Relaxed structures from a DFT study of these cases:
- Ir (Fm-3m)
- pseudomorphic Ir on Cu(110)

They can include metastable forms and reference structures, such as a clean host or a free molecule. Learned potentials proposed many of the starting structures, and made any amorphous part.

Whole layers (Cu11Ir), relaxed in r2SCAN+rVV10 with the first 3 atoms held:
12
Lattice="2.5177 0 0 0 3.5606 0 0 0 34.6" pbc="T T F"
Cu 0 0 2
Cu 1.259 1.78 3.259
Cu 0 0 4.518
Cu 1.259 1.78 5.776
Cu 0 0 7.037
Cu 1.259 1.78 8.295
Cu 0 0 9.554
Cu 1.259 1.78 10.816
Cu 0 0 12.07
Cu 1.259 1.78 13.322
Cu 0 0 14.62
Ir 1.259 1.78 15.93

Whole layers (Cu11Ir), relaxed in PBEsol with the first 3 atoms held:
12
Lattice="2.52 0 0 0 3.5638 0 0 0 34.6311" pbc="T T F"
Cu 0 0 2.002
Cu 1.26 1.782 3.262
Cu 0 0 4.522
Cu 1.26 1.782 5.78
Cu 0 0 7.043
Cu 1.26 1.782 8.302
Cu 0 0 9.563
Cu 1.26 1.782 10.827
Cu 0 0 12.083
Cu 1.26 1.782 13.335
Cu 0 0 14.636
Ir 1.26 1.782 15.935

Whole layers (Cu11Ir), relaxed in rev-vdW-DF2 with the first 3 atoms held:
12
Lattice="2.5511 0 0 0 3.6078 0 0 0 35.0588" pbc="T T F"
Cu 0 0 2.026
Cu 1.276 1.804 3.302
Cu 0 0 4.578
Cu 1.276 1.804 5.853
Cu 0 0 7.13
Cu 1.276 1.804 8.406
Cu 0 0 9.682
Cu 1.276 1.804 10.962
Cu 0 0 12.233
Cu 1.276 1.804 13.5
Cu 0 0 14.82
Ir 1.276 1.804 16.121

Whole layers (Cu11Ir), relaxed in RPBE with the first 3 atoms held:
12
Lattice="2.5973 0 0 0 3.6731 0 0 0 35.6934" pbc="T T F"
Cu 0 0 2.063
Cu 1.299 1.837 3.362
Cu 0 0 4.661
Cu 1.299 1.837 5.957
Cu 0 0 7.257
Cu 1.299 1.837 8.556
Cu 0 0 9.852
Cu 1.299 1.837 11.157
Cu 0 0 12.448
Cu 1.299 1.837 13.737
Cu 0 0 15.094
Ir 1.299 1.837 16.369

Whole layers (Cu11Ir2), relaxed in PBEsol with the first 3 atoms held:
13
Lattice="2.52 0 0 0 3.5638 0 0 0 34.6311" pbc="T T F"
Cu 0 0 2.002
Cu 1.26 1.782 3.262
Cu 0 0 4.522
Cu 1.26 1.782 5.779
Cu 0 0 7.035
Cu 1.26 1.782 8.295
Cu 0 0 9.55
Cu 1.26 1.782 10.812
Cu 0 0 12.06
Cu 1.26 1.782 13.333
Cu 0 0 14.557
Ir 1.26 1.782 16.068
Ir 0 0 17.326

Whole layers (Cu11Ir2), relaxed in rev-vdW-DF2 with the first 3 atoms held:
13
Lattice="2.5511 0 0 0 3.6078 0 0 0 35.0588" pbc="T T F"
Cu 0 0 2.026
Cu 1.276 1.804 3.302
Cu 0 0 4.578
Cu 1.276 1.804 5.851
Cu 0 0 7.122
Cu 1.276 1.804 8.398
Cu 0 0 9.668
Cu 1.276 1.804 10.946
Cu 0 0 12.209
Cu 1.276 1.804 13.497
Cu 0 0 14.733
Ir 1.276 1.804 16.265
Ir 0 0 17.511

Whole layers (Cu11Ir2), relaxed in RPBE with the first 3 atoms held:
13
Lattice="2.5973 0 0 0 3.6731 0 0 0 35.6934" pbc="T T F"
Cu 0 0 2.063
Cu 1.299 1.837 3.362
Cu 0 0 4.661
Cu 1.298 1.837 5.957
Cu 2.596 0 7.252
Cu 1.296 1.837 8.552
Cu 2.594 0 9.845
Cu 1.295 1.837 11.146
Cu 2.593 0 12.434
Cu 1.293 1.837 13.745
Cu 2.591 0 14.996
Ir 1.292 1.837 16.568
Ir 2.59 0 17.75

Whole layers (Cu11Ir2), relaxed in r2SCAN+rVV10 with the first 3 atoms held:
13
Lattice="2.5177 0 0 0 3.5606 0 0 0 34.6" pbc="T T F"
Cu 0 0 2
Cu 1.259 1.78 3.259
Cu 0 0 4.518
Cu 1.259 1.78 5.775
Cu 0 0 7.029
Cu 1.259 1.78 8.289
Cu 0 0 9.542
Cu 1.259 1.78 10.802
Cu 0 0 12.048
Cu 1.259 1.78 13.319
Cu 0 0 14.542
Ir 1.261 1.78 16.061
Ir 0.002 0 17.327

Whole layers (Cu11Ir2), relaxed in r2SCAN+rVV10 with the first 3 atoms held:
13
Lattice="2.5177 0 0 0 3.5606 0 0 0 34.6" pbc="T T F"
Cu 0 0 2
Cu 1.259 1.78 3.259
Cu 0 0 4.518
Cu 1.259 1.78 5.774
Cu 0 0 7.03
Cu 1.259 1.78 8.289
Cu 0 0 9.544
Cu 1.259 1.78 10.805
Cu 0 0 12.055
Cu 1.259 1.78 13.316
Cu 0 0 14.568
Ir 1.259 1.78 16.002
Ir 1.259 0 17.649

Whole layers (Cu11Ir2), relaxed in r2SCAN+rVV10 with the first 3 atoms held:
13
Lattice="2.5177 0 0 0 3.5606 0 0 0 34.6" pbc="T T F"
Cu 0 0 2
Cu 1.259 1.78 3.259
Cu 0 0 4.518
Cu 1.259 1.78 5.775
Cu 0 0 7.031
Cu 1.259 1.78 8.291
Cu 0 0 9.544
Cu 1.259 1.78 10.811
Cu 0 0 12.047
Cu 1.259 1.78 13.348
Cu 0 0 14.499
Ir 0 1.78 16.312
Ir 1.259 0 17.516

Whole layers (Cu11Ir2), relaxed in r2SCAN+rVV10 with the first 3 atoms held:
13
Lattice="2.5177 0 0 0 3.5606 0 0 0 34.6" pbc="T T F"
Cu 0 0 2
Cu 1.259 1.78 3.259
Cu 0 0 4.518
Cu 1.259 1.78 5.776
Cu 0 0 7.034
Cu 1.259 1.78 8.293
Cu 0 0 9.548
Cu 1.259 1.78 10.813
Cu 0 0 12.05
Cu 1.259 1.78 13.36
Cu 0 0 14.502
Ir 0 1.78 16.279
Ir 0 0 17.902

Whole layers (Cu11Ir3), relaxed in PBEsol with the first 3 atoms held:
14
Lattice="2.52 0 0 0 3.5638 0 0 0 34.6311" pbc="T T F"
Cu 0 0 2.002
Cu 1.26 1.782 3.262
Cu 0 0 4.522
Cu 1.26 1.782 5.779
Cu 2.52 0 7.038
Cu 1.259 1.782 8.298
Cu 2.519 0 9.555
Cu 1.259 1.782 10.82
Cu 2.519 0 12.067
Cu 1.258 1.782 13.341
Cu 2.518 0 14.579
Ir 1.259 1.782 15.981
Ir 2.519 0 17.481
Ir 1.259 1.782 18.855

Whole layers (Cu11Ir3), relaxed in rev-vdW-DF2 with the first 3 atoms held:
14
Lattice="2.5511 0 0 0 3.6078 0 0 0 35.0588" pbc="T T F"
Cu 0 0 2.026
Cu 1.276 1.804 3.302
Cu 0 0 4.578
Cu 1.275 1.804 5.851
Cu 2.55 0 7.125
Cu 1.273 1.804 8.4
Cu 2.548 0 9.672
Cu 1.272 1.804 10.953
Cu 2.546 0 12.215
Cu 1.27 1.804 13.505
Cu 2.545 0 14.754
Ir 1.269 1.804 16.165
Ir 2.546 0 17.663
Ir 1.271 1.804 19.035

Whole layers (Cu11Ir3), relaxed in RPBE with the first 3 atoms held:
14
Lattice="2.5973 0 0 0 3.6731 0 0 0 35.6934" pbc="T T F"
Cu 0 0 2.063
Cu 1.299 1.837 3.362
Cu 0 0 4.661
Cu 1.299 1.837 5.956
Cu 0.001 0 7.253
Cu 1.3 1.837 8.55
Cu 0.002 0 9.845
Cu 1.301 1.837 11.149
Cu 0.003 0 12.431
Cu 1.302 1.837 13.749
Cu 0.004 0 15.014
Ir 1.302 1.837 16.431
Ir 0.003 0 17.894
Ir 1.301 1.837 19.237

Whole layers (Cu11Ir3), relaxed in r2SCAN+rVV10 with the first 3 atoms held:
14
Lattice="2.5177 0 0 0 3.5606 0 0 0 34.6" pbc="T T F"
Cu 0 0 2
Cu 1.259 1.78 3.259
Cu 0 0 4.518
Cu 1.26 1.78 5.776
Cu 0.003 0 7.035
Cu 1.263 1.78 8.293
Cu 0.006 0 9.553
Cu 1.266 1.78 10.811
Cu 0.009 0 12.071
Cu 1.27 1.78 13.318
Cu 0.012 0 14.596
Ir 1.271 1.78 15.984
Ir 1.272 0 17.907
Ir 0.014 1.78 19.172

Whole layers (Cu11Ir3), relaxed in r2SCAN+rVV10 with the first 3 atoms held:
14
Lattice="2.5177 0 0 0 3.5606 0 0 0 34.6" pbc="T T F"
Cu 0 0 2
Cu 1.259 1.78 3.259
Cu 0 0 4.518
Cu 1.259 1.78 5.775
Cu 0 0 7.035
Cu 1.259 1.78 8.29
Cu 0 0 9.552
Cu 1.259 1.78 10.808
Cu 0 0 12.068
Cu 1.259 1.78 13.323
Cu 0 0 14.58
Ir 1.259 1.78 16.015
Ir 1.259 0 17.837
Ir 1.259 1.78 19.514

Whole layers (Cu11Ir3), relaxed in r2SCAN+rVV10 with the first 3 atoms held:
14
Lattice="2.5177 0 0 0 3.5606 0 0 0 34.6" pbc="T T F"
Cu 0 0 2
Cu 1.259 1.78 3.259
Cu 0 0 4.518
Cu 1.26 1.78 5.775
Cu 0.003 0 7.033
Cu 1.263 1.78 8.291
Cu 0.006 0 9.547
Cu 1.266 1.78 10.81
Cu 0.009 0 12.057
Cu 1.269 1.78 13.328
Cu 0.011 0 14.562
Ir 1.27 1.78 15.968
Ir 0.012 0 17.489
Ir 1.271 1.78 18.879

Whole layers (Cu11Ir3), relaxed in r2SCAN+rVV10 with the first 3 atoms held:
14
Lattice="2.5177 0 0 0 3.5606 0 0 0 34.6" pbc="T T F"
Cu 0 0 2
Cu 1.259 1.78 3.259
Cu 0 0 4.518
Cu 1.259 1.78 5.775
Cu 0 0 7.032
Cu 1.259 1.78 8.291
Cu 0 0 9.546
Cu 1.259 1.78 10.812
Cu 0 0 12.044
Cu 1.259 1.78 13.361
Cu 0 0 14.486
Ir 0 1.78 16.191
Ir 1.259 0 17.655
Ir 1.259 1.78 19.36

Whole layers (Cu11Ir3), relaxed in r2SCAN+rVV10 with the first 3 atoms held:
14
Lattice="2.5177 0 0 0 3.5606 0 0 0 34.6" pbc="T T F"
Cu 0 0 2
Cu 1.259 1.78 3.259
Cu 0 0 4.518
Cu 1.259 1.78 5.775
Cu 0 0 7.033
Cu 1.259 1.78 8.29
Cu 0 0 9.547
Cu 1.259 1.78 10.81
Cu 0 0 12.046
Cu 1.259 1.78 13.361
Cu 0 0 14.482
Ir 0 1.78 16.186
Ir 0 0 18.12
Ir 1.259 1.78 19.367

Whole layers (Cu11Ir3), relaxed in r2SCAN+rVV10 with the first 3 atoms held:
14
Lattice="2.5177 0 0 0 3.5606 0 0 0 34.6" pbc="T T F"
Cu 0 0 2
Cu 1.259 1.78 3.259
Cu 0 0 4.518
Cu 1.26 1.78 5.776
Cu 0.003 0 7.033
Cu 1.263 1.78 8.292
Cu 0.006 0 9.547
Cu 1.266 1.78 10.812
Cu 0.009 0 12.056
Cu 1.269 1.78 13.325
Cu 0.011 0 14.561
Ir 1.271 1.78 15.977
Ir 0.012 0 17.45
Ir 0.012 1.78 19.15

Whole layers (Cu11Ir), relaxed in r2SCAN+rVV10 with the first 3 atoms held:
12
Lattice="2.5177 0 0 0 3.5606 0 0 0 34.6" pbc="T T F"
Cu 0 0 2
Cu 1.259 1.78 3.259
Cu 0 0 4.518
Cu 1.259 1.78 5.777
Cu 0 0 7.045
Cu 1.259 1.78 8.297
Cu 0 0 9.571
Cu 1.259 1.78 10.818
Cu 0 0 12.087
Cu 1.259 1.78 13.342
Ir 0 0 14.789
Cu 1.259 1.78 16.059

Whole layers (Cu11Ir), relaxed in PBEsol with the first 3 atoms held:
12
Lattice="2.52 0 0 0 3.5638 0 0 0 34.6311" pbc="T T F"
Cu 0 0 2.002
Cu 1.26 1.782 3.262
Cu 0 0 4.522
Cu 1.26 1.782 5.779
Cu 0 0 7.047
Cu 1.26 1.782 8.3
Cu 0 0 9.574
Cu 1.26 1.782 10.821
Cu 0 0 12.09
Cu 1.26 1.782 13.347
Ir 0 0 14.784
Cu 1.26 1.782 16.045

Whole layers (Cu11Ir), relaxed in rev-vdW-DF2 with the first 3 atoms held:
12
Lattice="2.5511 0 0 0 3.6078 0 0 0 35.0588" pbc="T T F"
Cu 0 0 2.026
Cu 1.276 1.804 3.302
Cu 0 0 4.578
Cu 1.276 1.804 5.852
Cu 0 0 7.136
Cu 1.276 1.804 8.404
Cu 0 0 9.695
Cu 1.276 1.804 10.957
Cu 0 0 12.243
Cu 1.276 1.804 13.515
Ir 0 0 14.961
Cu 1.276 1.804 16.24

Whole layers (Cu11Ir), relaxed in RPBE with the first 3 atoms held:
12
Lattice="2.5973 0 0 0 3.6731 0 0 0 35.6934" pbc="T T F"
Cu 0 0 2.063
Cu 1.299 1.837 3.362
Cu 0 0 4.661
Cu 1.299 1.837 5.957
Cu 0 0 7.265
Cu 1.298 1.837 8.556
Cu 0 0 9.871
Cu 1.298 1.837 11.156
Cu 0 0 12.464
Cu 1.298 1.837 13.761
Ir 2.597 0 15.207
Cu 1.298 1.837 16.471
